Relaxed surfaces of Al2MgO4 (Fd-3m)

Miller indices refer to the conventional cell with roughly a = 8.1 Å. A slab's termination, or an adsorbate's site, needn't be the most stable one. Unless it was free, the lattice is the bulk crystal's, which may come from another functional.

A (100) slab (24 Al, 12 Mg and 48 O atoms), relaxed in r2SCAN with the first 30 atoms held:
84
Lattice="5.7166 0 0 0 11.4333 0 0 0 26.4468" pbc="T T F"
Mg 2.858 1.429 11.202
Mg 2.858 7.146 11.202
O 0 3.014 12.103
O 0 5.561 12.103
O 0 8.73 12.103
O 0 11.278 12.103
Al 1.429 4.287 12.213
Al 4.287 4.287 12.213
Al 1.429 10.004 12.213
Al 4.287 10.004 12.213
O 2.858 3.014 12.323
O 2.858 5.561 12.323
O 2.858 8.73 12.323
O 2.858 11.278 12.323
Mg 0 1.429 13.223
Mg 0 7.146 13.223
O 1.584 4.287 14.124
O 4.132 4.287 14.124
O 1.584 10.004 14.124
O 4.132 10.004 14.124
Al 2.858 0 14.234
Al 2.858 2.858 14.234
Al 2.858 5.717 14.234
Al 2.858 8.575 14.234
O 1.584 1.429 14.344
O 4.132 1.429 14.344
O 1.584 7.146 14.344
O 4.132 7.146 14.344
Mg 0 4.287 15.245
Mg 0 10.004 15.245
Mg 1.024 4.287 7.744
O 2.611 2.789 7.989
O 2.611 5.786 7.989
O 2.861 0.317 8.07
O 2.861 8.258 8.07
O 5.621 2.755 8.218
O 5.622 5.82 8.218
O 5.696 0.277 8.264
Al 1.435 1.39 8.307
Al 4.243 1.436 8.287
Al 4.243 7.139 8.287
Al 1.435 7.185 8.307
O 5.696 8.298 8.264
Mg 2.865 10.004 8.941
Mg 3.077 4.288 9.144
O 1.243 1.457 10.143
O 4.429 1.492 10.122
O 1.243 7.118 10.143
O 4.429 7.083 10.122
Al 5.706 8.614 10.14
Al 5.706 11.394 10.14
Al 0.004 2.853 10.223
O 1.301 4.287 10.205
Al 0.004 5.722 10.223
O 4.493 4.288 10.346
O 1.29 10.004 10.257
O 4.415 10.004 10.266
O 2.858 0.208 16.204
Al 1.443 1.451 16.228
Al 4.274 1.451 16.228
O 2.858 2.743 16.158
O 2.858 5.832 16.158
Al 1.442 7.124 16.228
Al 4.274 7.124 16.228
O 2.858 8.367 16.204
O 0 0.168 16.293
O 0 2.68 16.336
O 0 5.895 16.336
O 0 8.407 16.293
Mg 2.858 4.287 17.454
Al 0 8.635 18.105
Al 0 11.374 18.105
Mg 2.858 0.015 18.212
O 1.26 1.334 18.205
O 4.457 1.334 18.205
Al 0 2.917 18.17
Al 0 5.658 18.171
O 1.26 7.241 18.205
O 4.457 7.241 18.205
Mg 2.858 8.56 18.212
O 1.194 4.288 18.397
O 4.523 4.288 18.398
O 1.279 10.004 18.432
O 4.438 10.004 18.432

A (100) slab (24 Al, 12 Mg and 48 O atoms), relaxed in r2SCAN:
84
Lattice="8.0846 0 0 0 8.0846 0 0 0 26.4468" pbc="T T F"
Mg 5.762 3.738 7.804
O 1.783 2.207 8.036
O 8.01 3.818 8.005
O 5.842 5.985 8.006
O 4.232 7.843 8.036
O 6.146 1.866 8.198
O 3.89 4.122 8.198
O 7.862 0.094 8.264
Al 0.006 1.959 8.287
Al 1.906 3.995 8.28
O 2.117 5.838 8.264
Al 3.982 6.066 8.287
Al 6.02 7.967 8.28
Mg 3.014 0.989 8.926
Mg 7.259 5.234 9.096
O 6.15 0.072 10.122
O 7.925 1.878 10.127
O 5.949 3.926 10.128
O 2.095 4.125 10.123
O 3.902 5.901 10.127
Al 6.022 1.978 10.168
O 4.124 2.098 10.243
Al 4.001 3.997 10.167
Al 2.013 6.078 10.159
O 1.932 7.991 10.25
Al 0.019 8.074 10.158
O 0.14 6.202 10.339
Mg 0.989 2.988 11.215
Mg 5.019 7.044 11.212
O 5.944 2.145 12.057
O 4.169 3.922 12.056
O 1.919 6.182 12.097
O 0.119 7.98 12.096
Al 2.03 0.004 12.173
Al 4.029 2.003 12.17
Al 6.064 4.048 12.162
Al 0.008 6.077 12.215
O 3.938 0.104 12.311
O 2.14 1.901 12.302
O 7.961 4.153 12.283
O 6.173 5.942 12.299
Mg 7.053 1.005 13.197
Mg 3.043 5.047 13.197
O 2.14 0.108 14.092
O 3.938 1.905 14.083
O 6.173 4.152 14.095
O 7.961 5.94 14.11
Al 4.029 0.006 14.224
Al 2.03 2.005 14.221
Al 0.008 4.017 14.179
Al 6.064 6.045 14.232
O 0.119 2.114 14.298
O 1.919 3.911 14.297
O 4.169 6.171 14.338
O 5.944 7.948 14.337
Mg 5.019 3.049 15.182
Mg 0.989 7.105 15.179
O 1.932 2.103 16.144
O 0.14 3.892 16.055
Al 6.022 0.031 16.226
Al 0.019 2.019 16.236
Al 2.013 4.016 16.235
Al 4.001 6.097 16.227
O 4.124 7.995 16.15
O 7.925 0.131 16.267
O 6.15 1.937 16.272
O 3.902 4.193 16.267
O 2.095 5.969 16.271
O 5.949 6.168 16.265
Mg 7.259 4.86 17.298
Mg 3.014 1.02 17.468
Al 0.006 0.05 18.107
O 7.862 1.915 18.13
Al 6.02 2.127 18.114
Al 3.982 4.028 18.107
O 2.117 4.256 18.129
Al 1.906 6.098 18.113
O 6.146 0.143 18.196
O 3.89 5.972 18.196
O 4.232 2.25 18.358
O 5.842 4.108 18.388
O 8.01 6.276 18.389
O 1.783 7.886 18.358
Mg 5.762 6.355 18.59

A (100) slab (12 Al, 6 Mg and 24 O atoms), relaxed in r2SCAN with the first 14 atoms held:
42
Lattice="5.7166 0 0 0 5.7166 0 0 0 25.546" pbc="T T F"
Mg 4.287 2.858 11.202
O 0.155 0 12.103
O 2.703 0 12.103
Al 1.429 1.429 12.213
Al 1.429 4.287 12.213
O 0.155 2.858 12.323
O 2.703 2.858 12.323
Mg 4.287 0 13.223
O 1.429 1.584 14.124
O 1.429 4.132 14.124
Al 0 2.858 14.234
Al 2.858 2.858 14.234
O 4.287 1.584 14.344
O 4.287 4.132 14.344
Mg 1.429 0 7.164
O 3.066 2.858 8.03
O 5.509 2.858 8.03
O 3.062 0 8.152
O 5.513 0 8.152
Al 4.287 1.504 8.274
Al 4.287 4.213 8.274
Mg 1.429 2.858 9.088
O 4.287 1.25 10.087
O 4.287 4.467 10.087
Al 0.013 0 10.239
Al 2.845 0 10.239
O 1.429 1.265 10.236
O 1.429 4.452 10.236
Mg 1.429 0 15.276
O 2.999 2.858 16.145
O 5.576 2.858 16.145
O 3.035 0 16.28
O 5.54 0 16.28
Al 4.287 1.445 16.296
Al 4.287 4.272 16.296
Mg 1.429 2.858 17.455
Al 0.084 0 18.152
Al 2.775 0 18.152
O 4.287 1.164 18.174
O 4.287 4.553 18.174
O 1.429 1.194 18.356
O 1.429 4.522 18.356

A (311) slab (20 Al, 10 Mg and 40 O atoms), relaxed in r2SCAN with the first 26 atoms held:
70
Lattice="5.7166 0 0 -2.8583 9.48 0 0 0 26.5079" pbc="T T F"
O -0.155 0.815 11.015
O 3.014 0.815 11.015
Al 4.287 2.155 11.525
O -0.155 3.494 12.035
O 3.014 3.494 12.035
O 1.429 8.374 12.101
O -1.429 8.281 12.3
Mg 1.429 6.464 12.439
Al 0 0 12.744
Al 2.858 0 12.744
Al -1.429 4.74 12.744
Mg 1.429 3.016 13.049
O 4.287 1.199 13.188
O 1.429 1.105 13.386
O -0.155 5.986 13.453
O 3.014 5.986 13.453
Al -1.429 7.325 13.963
O 4.287 4.065 14.539
O -0.155 8.665 14.473
O 3.014 8.665 14.473
O 1.429 3.972 14.738
Mg 4.287 2.155 14.877
Al 1.429 0.431 15.181
Al 0 5.171 15.181
Al 2.858 5.171 15.181
Mg 1.429 8.187 15.486
O 2.837 3.268 7.003
O -1.41 7.492 7.283
Mg -1.445 5.592 7.509
O 1.467 7.463 7.473
Al 1.701 4.019 8.024
Al -0.024 8.476 7.967
Al 2.944 8.521 7.983
Mg 3.757 2.075 8.185
O 1.498 0.255 8.263
O 4.308 0.252 8.418
O 0.218 4.987 8.352
O 2.784 5.278 8.696
Al 1.472 6.526 9.102
O 1.503 3.161 9.615
O 0.179 7.766 9.662
O 2.716 7.835 9.689
O 4.295 3.09 9.807
Mg 1.397 1.205 9.974
Al -0.001 4.252 10.311
Al 2.889 4.331 10.384
Al 1.438 9.059 10.364
O 1.382 5.474 10.706
Mg -1.413 7.307 10.678
O -1.399 5.392 10.912
O -1.452 6.375 15.618
O 1.427 6.271 15.733
O 0.156 1.679 15.782
O 2.672 1.698 15.769
Al 1.479 2.95 16.436
O 0.178 4.304 16.888
O 2.705 4.389 16.954
O -1.47 9.228 16.963
O 1.546 9.069 17.203
Al -0.056 0.959 17.47
Al 1.378 5.639 17.495
Mg -1.611 7.334 17.484
Mg 4.314 3.776 17.879
Al 2.791 0.836 17.97
O 1.372 2.016 18.039
O 4.273 1.917 18.126
O 0.013 6.577 18.18
O 2.459 6.792 18.397
Al 1.071 7.953 18.6
O 0.093 9.162 19.307

A (110) slab (32 Al, 16 Mg and 64 O atoms), relaxed in r2SCAN:
112
Lattice="8.0846 0 0 0 11.4333 0 0 0 25.7533" pbc="T T F"
O 4.569 2.293 7.214
O 3.516 9.14 7.214
O 7.883 1.484 7.396
O 0.202 9.949 7.396
Al 6.1 1.603 7.565
Al 1.984 9.831 7.565
Mg 3.164 1.564 8.434
Mg 5.107 4.116 8.429
Mg 2.977 7.318 8.429
Mg 4.921 9.869 8.434
Al 0 0 8.544
O 1.744 5.739 8.525
O 6.341 5.695 8.525
O 6.082 0.124 8.601
O 1.876 2.947 8.645
O 6.209 8.487 8.645
O 2.003 11.309 8.601
Al 0.158 2.657 8.836
Al 7.927 8.776 8.836
O 6.392 2.773 8.917
Al 0 5.717 8.901
O 1.692 8.661 8.917
Al 2.099 4.307 9.834
Al 5.986 7.127 9.834
O 0.18 4.24 9.879
O 7.905 7.194 9.879
O 8 1.284 9.995
O 3.961 4.287 10.025
O 4.123 7.146 10.025
O 0.085 10.15 9.995
O 4.184 1.419 10.191
Al 6.091 1.38 10.193
O 3.901 10.015 10.191
Al 1.994 10.053 10.193
O 2.145 5.56 11.336
Al 4.042 5.717 11.332
O 5.94 5.873 11.336
Al 4.033 2.842 11.43
O 2.157 3.015 11.398
Mg 7.029 4.268 11.411
Mg 1.056 7.165 11.411
O 5.927 8.418 11.398
Al 4.052 8.591 11.43
Al 4.042 0 11.499
O 5.936 0.139 11.562
Mg 1.048 1.435 11.56
O 5.955 2.674 11.553
O 2.129 8.76 11.553
Mg 7.037 9.998 11.56
O 2.149 11.295 11.562
O 3.942 4.307 12.624
O 4.142 7.126 12.624
O 4.132 1.434 12.773
Al 2.001 4.291 12.754
Al 6.084 7.142 12.754
O 3.953 10 12.773
Al 6.043 1.425 12.999
O 0.089 4.283 12.98
O 7.995 7.15 12.98
Al 2.042 10.008 12.999
O 7.985 1.41 13.13
O 0.1 10.024 13.13
O 1.913 3.043 14.2
Mg 5.09 4.281 14.193
O 1.893 5.578 14.192
O 6.191 5.855 14.192
Mg 2.994 7.152 14.193
O 6.172 8.39 14.2
Mg 2.986 1.449 14.342
Al 8.075 2.874 14.323
Al 0 5.717 14.254
Al 0.01 8.559 14.323
Mg 5.098 9.985 14.342
Al 0 0 14.422
O 6.187 0.156 14.418
O 6.2 2.702 14.355
O 1.885 8.732 14.355
O 1.897 11.277 14.418
O 0.142 4.298 15.563
Al 2.049 4.337 15.56
Al 6.036 7.097 15.56
O 7.943 7.135 15.563
O 8.003 1.43 15.728
O 0.081 10.003 15.728
O 3.958 4.433 15.758
O 4.127 7 15.758
Al 6.141 1.41 15.919
O 4.222 1.477 15.874
Al 1.944 10.023 15.919
O 3.862 9.956 15.874
O 2.35 2.944 16.837
O 5.734 8.489 16.837
Al 4.042 0 16.852
Al 4.2 3.059 16.918
Al 3.884 8.374 16.918
O 5.918 2.77 17.108
O 2.166 8.663 17.108
O 2.299 0.022 17.228
O 2.04 5.592 17.153
Al 4.042 5.717 17.209
O 6.045 5.841 17.153
O 5.786 11.411 17.228
Mg 1.065 1.601 17.325
Mg 7.206 4.152 17.319
Mg 0.879 7.281 17.319
Mg 7.02 9.832 17.325
Al 2.058 4.114 18.188
Al 6.027 7.319 18.188
O 3.84 4.232 18.357
O 4.244 7.201 18.357
O 0.526 3.423 18.539
O 7.558 8.01 18.539

A (100) slab (48 Al, 24 Mg and 96 O atoms), relaxed in r2SCAN:
168
Lattice="8.0846 0 0 0 16.1691 0 0 0 26.4468" pbc="T T F"
O 6.125 2.131 7.967
O 7.877 3.883 8.011
O 2.215 6.306 8.011
O 3.967 8.058 7.967
O 6.125 10.216 7.967
O 7.877 11.968 8.011
O 2.215 14.39 8.011
O 3.967 16.142 7.967
Mg 6.044 0.054 8.186
O 0.051 0.228 8.201
O 1.957 1.877 8.201
Mg 4.048 2.051 8.186
O 4.221 4.142 8.201
O 5.871 6.047 8.201
Mg 6.044 8.139 8.186
O 0.051 8.312 8.201
O 1.957 9.962 8.201
Mg 4.048 10.135 8.186
O 4.221 12.227 8.201
O 5.871 14.132 8.201
Al 8.052 2.107 8.27
Al 6.101 4.058 8.27
Al 3.991 6.131 8.27
Al 2.04 8.082 8.27
Al 8.052 10.192 8.27
Al 6.101 12.143 8.27
Al 3.991 14.215 8.27
Al 2.04 16.167 8.27
Mg 1.004 5.095 8.938
Mg 1.004 13.179 8.938
O 1.883 0.15 10.094
O 0.125 1.954 10.094
O 5.948 4.216 10.094
O 4.144 5.974 10.094
O 1.883 8.235 10.094
O 0.125 10.039 10.094
O 5.948 12.3 10.094
O 4.144 14.058 10.094
Al 0.002 0.015 10.176
Al 2.006 2.09 10.176
O 3.888 2.21 10.198
O 2.093 4.005 10.227
Al 4.009 4.093 10.176
Al 6.083 6.097 10.176
O 7.999 6.184 10.227
O 6.204 7.979 10.199
Al 0.002 8.1 10.176
Al 2.006 10.174 10.176
O 3.888 10.295 10.198
O 2.093 12.09 10.227
Al 4.009 12.177 10.176
Al 6.083 14.181 10.176
O 7.999 14.268 10.227
O 6.204 16.064 10.199
Mg 7.058 3.064 11.18
Mg 3.034 7.125 11.18
Mg 7.058 11.149 11.18
Mg 3.034 15.21 11.18
Al 6.044 0.054 12.128
Al 4.048 2.051 12.129
O 2.129 2.18 12.057
O 3.918 3.969 12.057
O 6.174 6.22 12.057
O 7.963 8.009 12.057
Al 6.044 8.139 12.128
Al 4.048 10.135 12.129
O 2.129 10.265 12.057
O 3.918 12.054 12.057
O 6.174 14.304 12.057
O 7.963 16.094 12.057
Al 2.003 4.095 12.152
Al 0.005 6.094 12.152
Al 2.003 12.18 12.152
Al 0.005 14.178 12.152
O 4.151 0.157 12.272
O 5.942 1.948 12.272
O 0.101 4.192 12.277
O 1.906 5.997 12.277
O 4.151 8.242 12.272
O 5.942 10.032 12.272
O 0.101 12.276 12.277
O 1.906 14.082 12.277
Mg 1.004 1.052 13.169
Mg 5.046 5.095 13.169
Mg 1.004 9.137 13.169
Mg 5.046 13.179 13.169
O 5.941 0.157 14.067
O 4.151 1.948 14.067
O 1.906 4.192 14.062
O 0.101 5.997 14.062
O 5.941 8.242 14.067
O 4.151 10.032 14.067
O 1.906 12.276 14.062
O 0.101 14.082 14.062
Al 4.048 0.054 14.21
Al 6.044 2.051 14.21
Al 0.005 4.095 14.187
Al 2.003 6.094 14.187
Al 4.048 8.139 14.21
Al 6.044 10.135 14.21
Al 0.005 12.18 14.187
Al 2.003 14.178 14.187
O 7.963 2.18 14.282
O 6.174 3.969 14.282
O 3.918 6.22 14.282
O 2.129 8.009 14.282
O 7.963 10.265 14.282
O 6.174 12.054 14.282
O 3.918 14.304 14.282
O 2.129 16.094 14.282
Mg 3.034 3.064 15.159
Mg 7.058 7.125 15.159
Mg 3.034 11.149 15.159
Mg 7.058 15.21 15.159
O 6.204 2.21 16.14
O 7.999 4.005 16.112
O 2.093 6.184 16.111
O 3.888 7.979 16.14
O 6.204 10.295 16.14
O 7.999 12.09 16.112
O 2.093 14.268 16.111
O 3.888 16.064 16.14
Al 2.006 0.015 16.163
O 0.125 0.15 16.245
O 1.883 1.954 16.245
Al 0.002 2.09 16.163
Al 6.083 4.093 16.163
O 4.144 4.216 16.245
O 5.948 5.974 16.245
Al 4.009 6.097 16.163
Al 2.006 8.1 16.163
O 0.125 8.235 16.245
O 1.883 10.039 16.245
Al 0.002 10.174 16.163
Al 6.083 12.177 16.163
O 4.144 12.3 16.245
O 5.948 14.058 16.245
Al 4.009 14.181 16.163
Mg 1.004 5.095 17.401
Mg 1.004 13.179 17.401
O 1.956 0.228 18.138
O 0.051 1.877 18.138
Al 2.04 2.107 18.069
Al 3.991 4.058 18.069
O 5.871 4.142 18.138
O 4.221 6.047 18.138
Al 6.101 6.131 18.069
Al 8.052 8.082 18.069
O 1.956 8.312 18.138
O 0.051 9.962 18.138
Al 2.04 10.192 18.069
Al 3.991 12.143 18.069
O 5.871 12.227 18.138
O 4.221 14.132 18.138
Al 6.101 14.215 18.069
Al 8.052 16.167 18.069
Mg 4.048 0.054 18.153
Mg 6.044 2.051 18.153
Mg 4.048 8.139 18.153
Mg 6.044 10.135 18.153
O 2.215 3.883 18.328
O 7.877 6.306 18.328
O 2.215 11.968 18.328
O 7.877 14.39 18.328
O 3.967 2.131 18.372
O 6.125 8.058 18.372
O 3.967 10.216 18.372
O 6.125 16.142 18.372
